Relaxed surfaces of ZnCr5Se8 (F-43m)

Miller indices refer to the conventional cell with roughly a = 10.6 Å. A slab's termination, or an adsorbate's site, needn't be the most stable one. Unless it was free, the lattice is the bulk crystal's, which may come from another functional.

A (100) slab (10 Cr, 16 Se and 2 Zn atoms, net moment 32 μB), relaxed in r2SCAN with the first 14 atoms held:
28
Lattice="7.4762 0 0 0 7.4762 0 0 0 23.6336" pbc="T T F"
Se 0 2.009 9.786
Se 0 5.467 9.786
Cr 1.869 3.738 9.886
Cr 5.607 3.738 9.886
Se 3.738 2.014 9.988
Se 3.738 5.463 9.988
Zn 0 0 11.207
Se 2.014 3.738 12.426
Se 5.463 3.738 12.426
Cr 3.738 1.869 12.529
Cr 3.738 5.607 12.529
Se 2.009 0 12.628
Se 5.467 0 12.628
Cr 0 3.738 13.85
Se 1.662 0 7.176
Se 5.814 0 7.176
Cr 0 1.891 7.393
Se 1.71 3.738 7.351
Se 5.766 3.738 7.351
Cr 0 5.585 7.393
Cr 3.738 0 8.423
Zn 3.738 3.738 14.633
Cr 1.754 0 15.031
Cr 5.723 0 15.031
Se 0 1.702 15.231
Se 0 5.774 15.231
Se 3.738 1.579 15.375
Se 3.738 5.897 15.375

A (111) slab (10 Cr, 16 Se and 2 Zn atoms, net moment 32 μB), relaxed in r2SCAN with the first 11 atoms held:
28
Lattice="7.4762 0 0 -3.7381 6.4746 0 0 0 25.7259" pbc="T T F"
Se 0 4.316 11.547
Se 2.014 1.163 11.66
Se 5.463 1.163 11.66
Se 3.738 4.149 11.66
Cr 0 0 12.482
Cr 3.738 2.158 13.244
Zn 0 4.316 14.008
Se 3.738 0.162 14.828
Se 2.009 3.156 14.828
Se 5.467 3.156 14.828
Se 0 0 14.948
Cr 0 4.316 7.287
Zn 0 0 8.662
Se 0 2.31 8.704
Se -1.738 5.32 8.704
Se 1.738 5.32 8.704
Se 3.738 2.158 8.818
Cr 3.738 0.04 10.188
Cr 1.903 3.217 10.188
Cr 5.573 3.217 10.188
Cr 1.856 1.071 16.378
Cr 5.621 1.071 16.378
Cr 3.738 4.332 16.378
Cr 0 4.316 16.724
Se 3.738 2.158 17.662
Se 0 2.112 17.755
Se -1.909 5.419 17.755
Se 1.909 5.419 17.755

A (311) slab (20 Cr, 32 Se and 4 Zn atoms, net moment 64 μB), relaxed in r2SCAN with the first 20 atoms held:
56
Lattice="7.4762 0 0 -3.7381 12.3979 0 0 0 27.8596" pbc="T T F"
Cr 3.738 1.127 11.922
Se 2.014 2.861 12.627
Se 5.463 2.861 12.627
Se 0 9.186 12.689
Se 3.738 9.104 12.873
Zn 0 6.762 13.118
Cr 3.738 4.508 13.516
Cr -1.869 10.707 13.516
Cr 1.869 10.707 13.516
Cr 0 2.254 13.915
Se 0 12.313 14.164
Se 3.738 12.223 14.344
Se 2.009 6.157 14.403
Se 5.467 6.157 14.403
Cr 3.738 7.89 15.11
Se -2.014 9.624 15.814
Se 2.014 9.624 15.814
Se 3.738 3.55 15.877
Se 0 3.468 16.061
Zn 3.738 1.127 16.305
Cr 0 3.716 7.528
Se 1.815 5.124 8.018
Se 5.662 5.124 8.018
Cr 0 6.65 8.95
Se -1.679 8.424 9.435
Se 1.679 8.424 9.435
Se 0 2.363 9.505
Se 3.738 2.313 9.675
Cr 1.921 3.925 10.319
Cr 5.555 3.925 10.319
Cr 0 9.934 10.365
Zn 0 0.231 10.546
Cr 3.738 7.922 10.647
Se 0 5.457 11.065
Se 3.738 5.469 11.147
Se -1.673 11.742 11.188
Se 1.673 11.742 11.188
Cr 1.788 5.096 16.727
Cr 5.688 5.096 16.727
Cr 3.738 11.373 16.705
Cr 0 9.069 17.248
Se 3.738 6.596 17.376
Se 0 6.673 17.435
Se 1.704 0.714 17.531
Se 5.772 0.714 17.531
Zn 3.738 8.806 17.919
Cr 0 2.453 18.388
Cr 3.738 2.705 18.564
Se 1.799 4.078 19.034
Se 5.678 4.078 19.034
Se 0 10.522 19.24
Se 3.738 10.562 19.377
Cr -1.804 12.169 19.756
Cr 1.804 12.169 19.756
Se 0 1.185 20.599
Se 3.738 1.291 20.559

A (110) slab (15 Cr, 24 Se and 3 Zn atoms, net moment 48 μB), relaxed in r2SCAN with the first 14 atoms held:
42
Lattice="7.4762 0 0 0 10.573 0 0 0 23.7699" pbc="T T F"
Se 0 6.506 10.878
Se 3.738 6.707 10.883
Cr 0 3.965 11.022
Cr 3.738 9.252 11.023
Se 3.738 1.219 11.167
Se 0 1.421 11.163
Cr 1.869 1.321 12.892
Cr 5.607 1.321 12.892
Se 1.729 3.866 12.892
Se 5.747 3.866 12.892
Zn 3.738 5.286 12.892
Cr 0 7.93 12.892
Se 2.014 9.354 12.892
Se 5.463 9.354 12.892
Se 0 1.597 7.014
Se 3.738 0.972 7.076
Se 0 6.371 7.393
Se 3.738 6.819 7.373
Cr 0 3.893 7.647
Cr 3.738 9.256 7.675
Zn 0 0.279 8.968
Cr 3.738 2.423 8.969
Cr 1.868 6.61 9.106
Cr 5.608 6.61 9.106
Se 1.832 4.044 9.23
Se 5.644 4.044 9.23
Se 1.903 9.157 9.226
Se 5.573 9.157 9.226
Se 3.738 1.283 14.636
Se 0 1.358 14.623
Se 0 6.418 14.781
Cr 0 3.916 14.857
Se 3.738 6.64 14.905
Cr 3.738 9.247 14.857
Cr 3.738 3.74 15.211
Zn 0 9.906 15.968
Cr 1.792 6.562 16.405
Cr 5.684 6.562 16.405
Se 1.786 4.094 16.667
Se 5.69 4.094 16.667
Se 2.033 9.009 16.748
Se 5.443 9.009 16.748
